Relaxed structures from a DFT study of interstitial H near the interface of amorphous Al2O3 on amorphous In3GaZn2O8

They can include metastable forms and reference structures, such as a clean host or a free molecule. Learned potentials proposed many of the starting structures, and made any amorphous part.

A periodic cell (Al104Ga20HIn60O316Zn40, charge -1), relaxed in HSE06:
541
Lattice="11 11 0 -11 11 0 0 0 26.1985" pbc="T T T"
O 0.346 10.09 0.217
O 0.298 21.055 0.195
In -2.715 3.524 0.305
O -3.479 9.482 0.26
O 7.531 9.454 0.257
In -2.749 14.513 0.413
O -5.468 7.198 0.608
In 2.575 3.756 0.675
O 5.555 7.152 0.705
Zn -7.446 11.355 0.739
In 2.579 14.756 0.67
Zn -4.122 11.229 0.795
Zn 6.931 11.217 0.829
Zn 3.592 11.329 0.777
Ga -5.252 5.308 1.037
O -1.757 16.163 1.036
O -1.761 5.162 1.06
In 3.464 7.453 1.09
In -1.639 9.111 1.11
O 5.982 14.189 1.116
Ga -5.26 16.271 1.079
In 3.463 18.474 1.083
O 1.31 18.722 1.126
In -1.614 20.088 1.068
O 1.302 7.719 1.158
O -5.014 14.185 1.171
O 3.867 5.208 1.442
In 0.08 6.025 1.408
O 3.873 16.231 1.413
In 0.097 17.023 1.407
Zn 0.037 2.399 1.567
Zn 0.068 13.41 1.624
O -1.84 2.26 1.679
O -7.738 9.686 1.728
O -1.801 13.254 1.723
O 3.269 9.667 1.754
Zn -9.676 9.72 1.934
O -7.707 13.027 1.918
O 3.304 13.028 1.927
Zn 1.331 9.702 1.957
O 1.045 3.927 2.282
O 1.058 14.975 2.273
O -1.571 7.499 2.427
O 5.854 11.127 2.444
O -1.531 18.488 2.398
O -5.148 11.118 2.452
O -2.138 10.509 2.607
O 8.85 10.493 2.575
O -10.146 11.784 2.558
O 0.872 11.795 2.588
Zn -2.549 5.712 2.734
Zn -2.523 16.721 2.737
O -4.495 5.67 2.765
In -5.662 13.114 2.797
In 5.371 13.137 2.762
O -4.459 16.633 2.79
O -7.086 7.284 3.136
O 3.895 7.259 3.154
Zn 4.118 5.175 3.437
Zn 4.154 16.182 3.414
Zn -2.13 2.708 3.508
Ga -0.658 11.086 3.517
Ga 10.321 11.083 3.495
Ga -8.671 12.533 3.467
Ga 2.361 12.529 3.486
O 0.554 6.484 3.604
O 0.253 9.434 3.644
In 4.254 9.422 3.587
In -6.729 9.456 3.556
Zn -2.121 13.702 3.553
O 0.583 17.502 3.604
O 0.25 20.438 3.632
O -1.573 4.483 4.034
O -3.84 12.96 3.956
O 7.163 12.957 3.95
O -1.544 15.485 4.032
Ga -0.805 7.723 4.119
Ga -0.787 18.732 4.106
O -4.866 8.933 4.208
O 6.133 8.921 4.203
In -3.736 10.697 4.166
In 7.254 10.693 4.157
O -6.275 14.506 4.203
O 4.737 14.502 4.178
In 0.636 4.415 4.306
Zn 2.296 7.088 4.29
O 3.51 11.32 4.306
O -7.478 11.351 4.282
In 0.666 15.438 4.308
Zn 2.331 18.102 4.289
O -0.973 1.476 4.602
In -4.567 6.91 4.594
In 6.441 6.894 4.588
O -0.957 12.473 4.63
O 2.653 5.258 4.84
O 2.688 16.268 4.83
O 1.768 2.564 4.887
O 1.781 13.577 4.889
O -2.464 7.133 5.02
O -2.449 18.135 4.993
O -8.052 8.703 5.225
O 2.934 8.676 5.238
Zn 1.184 9.479 5.394
Zn 1.189 20.485 5.381
O -2.179 10.163 5.611
O 8.82 10.167 5.593
In -4.681 13.883 5.626
In 6.313 13.883 5.613
O -4.146 4.994 5.686
O -4.126 15.99 5.696
O -0.162 8.087 5.895
O -0.157 19.096 5.889
Zn -6.672 11.503 6.038
O -4.651 11.49 5.996
Zn 4.333 11.5 6.047
O 6.352 11.488 5.994
In -2.041 4.973 6.064
In -2.023 15.968 6.062
In 3.124 3.862 6.206
In 3.124 14.878 6.217
O 0.105 4.849 6.283
O -5.833 6.939 6.274
O 5.17 6.926 6.265
O 0.129 15.856 6.285
Zn 1.165 1.583 6.527
In -1.836 12.036 6.497
In 9.152 12.047 6.477
Zn 1.168 12.588 6.526
O -6.474 13.383 6.617
O 4.523 13.386 6.61
O -2.891 2.942 6.754
In -2.116 8.397 6.844
O -2.878 13.937 6.757
In -2.113 19.399 6.827
O -9.835 10.651 6.871
O 1.16 10.652 6.878
Zn 0.375 6.563 7.065
In 3.89 8.24 7.117
In -7.109 8.262 7.114
Zn 0.383 17.575 7.062
Zn -5.143 5.467 7.316
Zn -5.138 16.463 7.317
O -0.403 2.033 7.486
O -0.395 13.032 7.498
O -1.65 6.407 7.648
O -6.681 10.29 7.601
O 4.325 10.27 7.595
O -1.644 17.408 7.636
O 2.13 2.816 7.749
O 2.133 13.819 7.752
O 1.784 7.751 7.868
O 1.789 18.761 7.86
O -3.823 8.738 7.971
O 7.184 8.728 7.961
In 6.45 10.747 7.996
In -4.555 10.755 8.001
O 4.174 4.702 8.081
O 4.171 15.702 8.081
Ga 0.937 9.459 8.228
Ga 0.934 20.464 8.223
O -2.633 11.546 8.405
O 8.369 11.548 8.396
In -6.992 13.529 8.7
In 4.011 13.522 8.7
O -0.812 9.136 8.794
O -0.813 20.136 8.791
O -4.178 4.811 8.921
O -5.038 12.709 8.929
O 5.96 12.703 8.931
In -3.215 13.768 8.853
In 7.78 13.765 8.851
O -4.17 15.813 8.922
In 0.368 2.994 9.105
In 0.378 13.999 9.112
O -6.629 8.027 9.213
O 4.379 8.008 9.212
Zn -2.357 16.585 9.247
Zn -2.366 5.583 9.256
O -1.564 3.828 9.711
O -1.556 14.831 9.709
Zn 2.263 7.502 9.817
O -9.165 9.638 9.833
O 1.837 9.63 9.838
In 3.975 10.076 9.846
Zn 2.271 18.51 9.809
In -4.45 8.141 9.863
In 6.56 8.133 9.858
In -7.033 10.091 9.855
In 4.807 5.206 10.044
O 3.299 12.03 9.961
O -7.711 12.05 9.98
In 4.808 16.201 10.045
O -4.924 10.168 10.175
O 6.085 10.158 10.159
In -1.72 11.085 10.191
In 9.27 11.084 10.189
O -0.108 1.29 10.324
Ga -0.86 8.054 10.344
O -0.101 12.295 10.335
Ga -0.858 19.059 10.343
O 1.798 3.76 10.386
O -2.508 7.198 10.403
O 1.805 14.774 10.389
O -2.502 18.192 10.401
O 0.512 6.91 10.635
O 0.516 17.917 10.626
Zn -9.461 11.429 10.667
Zn 1.555 11.436 10.659
O -6.399 14.258 10.71
O 4.599 14.253 10.713
Zn -5.043 12.644 10.926
Zn 5.952 12.632 10.931
O -3.024 12.674 10.885
O 7.971 12.673 10.887
O 3.197 17.319 11.043
O 3.196 6.315 11.051
O -5.012 6.513 11.122
O 5.994 6.511 11.127
O -1.162 9.516 11.521
O -1.171 20.515 11.523
Ga -8.032 13.804 11.562
Ga 2.969 13.833 11.577
In 1.403 5.325 11.843
In 1.402 16.343 11.844
In -1.801 2.977 11.885
In -1.784 13.971 11.874
O -7.28 9.53 12.015
O 3.723 9.527 12.01
Zn -3.151 17.413 12.149
Zn -3.157 6.428 12.15
In -6.531 7.478 12.288
In 4.477 7.477 12.289
O -8.898 12.338 12.307
O 2.107 12.36 12.299
O -0.165 3.997 12.425
O -0.153 14.994 12.419
O -3.076 4.559 12.587
O -3.063 15.541 12.585
O -4.783 8.532 12.722
O 6.218 8.543 12.724
O -5.649 12.213 12.687
O 5.356 12.215 12.702
O 2.888 4.125 12.84
Zn -5.48 10.325 12.799
Zn 5.496 10.326 12.829
O 2.9 15.158 12.847
O -0.966 1.411 13.302
Ga -1.084 8.98 13.308
O -0.969 12.415 13.305
Ga -1.09 19.973 13.311
O -2.312 7.6 13.502
O -2.316 18.586 13.503
Ga 0.853 1.449 13.611
Ga 0.851 12.456 13.598
O 0.617 8.391 13.744
In -8.537 9.448 13.665
In 2.464 9.436 13.657
O 0.617 19.396 13.737
O 0.878 5.681 13.998
O 3.41 7.524 14.007
O 0.866 16.691 13.986
O 3.407 18.521 14.009
Al -0.044 15.228 14.144
Al -0.044 4.223 14.15
Ga -5.102 13.043 14.203
Ga 5.9 13.05 14.219
O -5.328 14.885 14.231
Al -3.481 4.229 14.272
O 5.675 14.89 14.254
Al -3.479 15.214 14.268
Zn 3.829 4.453 14.386
O -3.295 13.415 14.448
O 7.711 13.426 14.418
Zn 3.846 15.487 14.392
In -3.883 8.501 14.601
In 7.116 8.506 14.601
O -9.644 10.961 14.573
O 1.373 10.966 14.551
O 0.937 2.892 14.743
O 6.29 10.421 14.718
O -4.637 10.453 14.676
O 0.942 13.897 14.734
O -1.564 9.95 14.828
O 9.406 9.936 14.83
Al 0.736 7.092 14.95
Al 0.741 18.098 14.945
O -1.574 4.509 14.981
O -1.569 15.506 14.99
In -1.858 12.091 15.209
In 9.153 12.111 15.201
O -3.726 5.713 15.349
O -3.732 16.699 15.329
O -7.942 9.376 15.724
O 3.078 9.386 15.72
O 4.036 5.764 15.907
Al -2.03 5.953 15.939
O -0.808 7.256 15.859
Al -7.36 7.63 15.859
Al 3.634 7.631 15.86
O -5.764 12.559 15.914
O 5.239 12.579 15.939
O 4.061 16.774 15.93
Al -2.037 16.969 15.927
O -0.801 18.259 15.851
O -5.379 7.69 15.951
O 5.607 7.668 15.956
O 1.915 6.886 16.21
O 1.919 17.875 16.204
O 3.007 3.529 16.28
Al -1.231 8.969 16.305
Al -9.177 10.526 16.284
Al 1.839 10.533 16.255
Al -4.851 11.063 16.29
Al 6.149 11.078 16.319
O 3.013 14.541 16.27
Al -1.244 19.963 16.313
Al 5.757 5.814 16.368
Al -5.218 5.865 16.415
Al 1.22 2.654 16.514
Al 1.22 13.656 16.499
O 8.069 8.442 16.615
O -2.924 8.506 16.622
O -0.609 2.081 16.687
Al 2.363 5.197 16.702
O 7.825 11.477 16.725
O -0.617 13.082 16.67
Al 2.376 16.2 16.705
O -3.176 11.421 16.786
O 0.305 9.725 16.92
O 2.039 12.149 16.878
O -8.954 12.15 16.888
O 0.278 20.724 16.945
O 0.646 4.337 17.028
Al -6.473 13.848 16.952
Al 4.542 13.89 16.96
O 0.647 15.33 17.031
O -5.261 15.142 17.186
O 5.76 15.186 17.234
Al -1.222 3.572 17.44
O -5.506 9.858 17.396
Al -1.221 14.587 17.401
O -2.117 5.15 17.511
Al 6.531 8.199 17.483
Al -4.461 8.295 17.495
O 5.564 9.864 17.499
O -2.108 16.158 17.498
O -2.952 13.891 17.83
O -7.151 7.76 17.867
O 3.852 7.772 17.873
O 8.082 13.865 17.875
O -4.381 17.335 17.929
O -4.375 6.443 17.965
Al -3.712 4.424 18.131
Al -3.739 15.458 18.088
O -8.414 10.261 18.203
O 2.622 10.279 18.223
Al -6.919 9.415 18.341
Al -3.088 12.24 18.346
Al 4.104 9.406 18.399
Al 7.972 12.163 18.363
O 2.536 5.328 18.45
O -6.801 13.032 18.453
O 4.135 13.115 18.461
O 2.538 16.319 18.456
Al 0.844 9.646 18.657
Al -8.485 12.14 18.727
Al 2.522 12.159 18.705
Al 0.826 20.643 18.695
O 1.434 2.615 18.801
H 8.056 10.284 18.801
O 1.407 13.602 18.792
Al 2.704 6.983 18.956
Al 2.703 17.979 18.955
Al 1.098 4.405 19.1
O 1.327 8.03 19.145
O 6.374 11.831 19.113
Al 1.094 15.394 19.084
O -0.766 3.558 19.213
O 6.714 8.402 19.242
O -4.533 11.635 19.173
O -0.809 14.515 19.189
O 1.328 19.015 19.169
O -4.189 8.581 19.251
O -0.844 9.132 19.257
O -0.818 20.116 19.309
O -1.668 11.905 19.356
O 0.041 5.797 19.484
O 0.801 11.239 19.532
O -10.177 11.262 19.538
O 9.353 12.027 19.492
Al -0.118 12.876 19.538
O 0.028 16.774 19.454
Al -0.094 1.904 19.577
Al -3.788 6.844 19.681
Al -3.819 17.728 19.694
Al 6.566 10.122 19.808
O -3.499 4.807 19.871
Al -0.333 7.487 19.911
O -3.505 15.757 19.851
Al -0.354 18.463 19.913
Al -1.568 5.09 19.993
O -2.077 6.86 20.033
Al -5.938 12.572 19.971
Al 5.007 12.665 19.977
Al -1.577 16.059 19.958
O -2.098 17.821 20.017
O -6.495 9.396 20.138
O 4.636 9.444 20.174
Al 9.275 10.357 20.164
Al -4.637 10.036 20.297
Al -1.524 10.38 20.26
O -7.65 11.912 20.395
O 3.314 11.949 20.399
O 3.424 6.827 20.548
O 3.421 17.807 20.555
O 1.843 4.34 20.898
O 5.886 6.368 20.863
O -5.078 6.463 20.871
O 5.85 13.984 20.948
O 1.823 15.34 20.909
O -5.115 13.87 20.981
O 7.801 10.125 21.095
O -3.034 10.257 21.067
O 0.45 1.932 21.296
Al -6.197 7.826 21.291
Al 4.838 7.802 21.335
O 0.45 12.921 21.266
Al 6.101 15.739 21.337
Al -10.151 11.19 21.448
Al 0.989 11.211 21.43
O -5.449 11.407 21.389
O 5.532 11.536 21.409
Al -4.919 15.654 21.361
O -8.979 9.855 21.543
O 2.132 9.873 21.545
Al -7.254 10.52 21.472
Al 3.866 10.578 21.462
Al 2.922 5.547 21.648
O 0.155 7.498 21.611
O -1.189 15.656 21.638
O 0.118 18.441 21.629
O -1.224 4.664 21.679
O -0.564 10.438 21.712
O 10.284 10.43 21.677
Al 2.91 16.538 21.654
O -4.857 8.85 21.962
Al 1.369 3.138 22.095
Al 1.362 14.117 22.093
O 4.323 4.606 22.243
Al -4.52 12.718 22.319
Al 6.403 12.838 22.252
O 4.321 15.642 22.255
Al 1.692 8.191 22.399
O 6.063 8.543 22.362
Al 1.662 19.179 22.385
Al 0.085 5.814 22.54
Al 0.076 16.774 22.524
O 3.559 8.223 22.61
O -7.412 8.307 22.574
Al 7.439 9.467 22.657
Al -3.473 9.636 22.655
O 8.091 13.235 22.745
O -2.864 13.336 22.709
O -3.848 4.864 22.838
O 1.848 6.324 22.797
O 1.849 17.333 22.812
O -3.862 15.881 22.858
Al -2.249 4.013 22.971
O -8.271 13.433 23.03
O 2.751 13.432 23.016
Al -2.207 15.149 23.003
O 0.628 4.086 23.327
O -7.071 10.942 23.282
O 3.976 10.91 23.3
O 0.619 15.064 23.338
Al -0.552 10.059 23.415
O -10.059 11.417 23.411
O 1.003 11.439 23.428
O -2.08 19.836 23.433
Al -0.643 20.945 23.358
O -2.046 8.991 23.469
Al -6.901 14.424 23.548
Al 4.103 14.448 23.545
O -4.015 11.127 23.562
O 7 10.956 23.666
O -5.454 13.409 23.701
O 5.555 13.445 23.702
O -1.114 6.057 23.783
O -1.242 16.872 23.765
O 0.69 19.815 23.842
O 0.711 8.845 23.868
Al -8.424 11.862 23.856
Al 2.642 11.858 23.868
O -5.994 6.493 24.084
Al -4.452 5.803 24.243
O 4.901 6.364 24.245
Al -6.895 7.938 24.203
Al 4.091 7.87 24.227
Al 8.296 12.184 24.204
Al -5.637 10.843 24.329
Al -2.47 12.548 24.27
Al -4.519 16.761 24.273
Al -1.771 7.482 24.416
Al 5.358 10.722 24.385
Al -1.827 18.36 24.424
O 9.746 11.236 24.527
O -1.688 3.564 24.61
O -1.177 11.367 24.559
O -1.671 14.368 24.617
O -3.471 7.179 24.819
O -5.667 9.141 24.809
Al 0.045 3.866 24.947
O -3.509 18.097 24.893
O 5.249 9.071 24.965
Al 0.065 14.835 24.972
Al 0.443 0.581 25.299
O -7.02 14.387 25.329
O 3.98 14.397 25.321
O 2.771 19.057 25.331
O 2.749 8.018 25.36
Al 0.526 11.608 25.359
O -8.727 11.605 25.53
O 2.343 11.619 25.544
O -4.404 4.682 25.607
Al 0.97 8.429 25.632
O 7.43 12.763 25.637
Al -5.333 13.606 25.605
Al 5.646 13.552 25.599
O -4.426 15.591 25.607
Al 0.964 19.411 25.604
O -3.565 12.798 25.658
O 0.349 2.298 25.801
O -0.797 7.841 25.834
Al -4.504 8.239 25.805
O 5.158 11.749 25.827
O -5.848 11.777 25.831
O -0.785 18.756 25.783
Al 6.483 8.191 25.873
O 0.451 13.325 25.866
O 1.007 4.911 26.001
O 1.007 15.934 25.979
